Relaxed structures: In0.625Ga0.375As/In0.4375Al0.5Ga0.0625As0.75Sb0.25 on InP(001)

Each layer is strained to the substrate's lattice, and an alloy is one quasirandom cell.

Bulk In0.4375Al0.5Ga0.0625As0.75Sb0.25, strained in its (001) plane (8 Al, 12 As, 1 Ga, 7 In and 4 Sb atoms), relaxed in r2SCAN+rVV10:
32
Lattice="8.3226 0 0 0 8.3226 0 0 0 12.0642" pbc="T T T"
Al 4.297 4.179 0.614
Ga 8.171 4.197 0.645
In 4.199 8.304 0.699
In 8.272 8.291 0.731
Sb 2.089 4.144 2.04
As 6.199 4.263 2.147
As 2.093 0.031 2.245
As 6.216 8.243 2.338
In 6.218 2.137 3.733
Al 6.14 6.209 3.659
In 2.213 6.273 3.799
In 2.107 2.068 3.885
Sb 8.197 6.15 5.245
As 4.346 6.239 5.345
As 8.267 2.168 5.356
As 4.229 2.072 5.451
Al 8.177 4.087 6.843
Al 4.306 4.177 6.758
Al 4.32 8.294 6.785
In 8.197 0.05 6.868
Sb 2.094 4.244 8.197
As 6.219 4.143 8.333
Sb 2.191 8.24 8.351
As 6.129 0.007 8.456
Al 6.214 2.104 9.779
Al 6.222 6.211 9.756
Al 2.083 6.179 9.947
In 2.095 2.142 9.967
As 4.209 6.15 11.218
As 8.261 6.166 11.204
As 4.327 2.166 11.322
As 8.156 2.158 11.311

A superlattice of the two layers (10 Al, 42 As, 9 Ga, 29 In and 6 Sb atoms), relaxed in r2SCAN:
96
Lattice="8.3226 0 0 0 8.3226 0 0 0 35.9944" pbc="T T T"
Ga 4.173 4.164 0.676
In 4.19 8.299 0.707
In 8.305 0.047 0.808
In 0.016 4.097 0.818
As 6.109 4.146 2.178
As 2.236 4.164 2.193
As 6.218 0.011 2.33
As 2.113 8.322 2.299
In 2.158 2.116 3.822
In 6.18 2.128 3.815
In 2.133 6.208 3.825
In 6.201 6.192 3.787
As 8.315 2.193 5.299
As 8.306 6.131 5.31
As 4.191 6.242 5.44
As 4.184 2.081 5.469
In 8.281 0.004 6.749
Ga 8.283 4.16 6.748
Ga 4.192 4.169 6.781
Ga 4.204 8.317 6.791
As 2.071 4.165 8.024
As 2.181 8.321 8.125
As 6.24 4.164 8.195
As 6.141 0 8.296
In 2.117 2.117 9.614
Ga 6.201 2.113 9.615
In 2.116 6.207 9.618
Ga 6.203 6.213 9.619
As 8.224 2.074 10.988
As 8.225 6.254 10.992
As 4.258 2.185 11.121
As 4.257 6.143 11.126
In 8.289 4.164 12.529
In 4.186 0.006 12.588
In 8.293 0.003 12.563
Ga 4.216 4.162 12.571
As 2.173 4.158 13.947
As 6.165 4.169 14.038
As 2.066 0.013 14.119
As 6.252 0.001 14.153
In 6.248 2.117 15.633
In 2.078 2.151 15.629
In 2.091 6.184 15.6
In 6.229 6.214 15.645
As 4.175 2.163 17.179
As 8.31 2.183 17.222
As 0.004 6.151 17.185
As 4.15 6.179 17.197
Al 4.252 4.161 18.551
Ga 8.23 4.186 18.64
In 4.145 0.022 18.674
In 0.004 8.31 18.688
Sb 2.112 4.146 20.05
As 6.192 4.24 20.044
As 6.221 8.261 20.231
As 2.089 0.041 20.256
Al 6.138 6.21 21.537
In 6.219 2.136 21.652
In 2.225 6.278 21.775
In 2.111 2.076 21.869
Sb 8.176 6.146 23.144
As 8.252 2.167 23.285
As 4.378 6.241 23.258
As 4.248 2.071 23.381
Al 8.167 4.093 24.743
Al 4.317 4.181 24.661
Al 4.329 8.291 24.687
In 8.188 0.04 24.767
Sb 2.093 4.251 26.073
As 6.22 4.145 26.224
Sb 2.192 8.237 26.229
As 6.126 0.005 26.345
Al 6.214 2.103 27.642
Al 6.22 6.211 27.621
In 2.094 2.144 27.832
Al 2.083 6.18 27.819
As 8.251 6.172 29.049
As 4.215 6.14 29.068
As 8.147 2.145 29.16
As 4.334 2.17 29.171
Al 4.309 4.177 30.526
Ga 8.149 4.196 30.521
In 4.214 8.299 30.584
In 8.244 8.283 30.648
Sb 2.066 4.138 31.873
As 2.1 0.025 32.085
As 6.214 4.259 32.057
As 6.191 8.227 32.266
In 6.225 2.137 33.641
Al 6.135 6.186 33.589
In 2.207 6.26 33.605
In 2.091 2.069 33.692
Sb 8.245 6.225 35.108
As 8.31 2.079 35.201
As 4.273 6.137 35.186
As 4.17 2.168 35.259
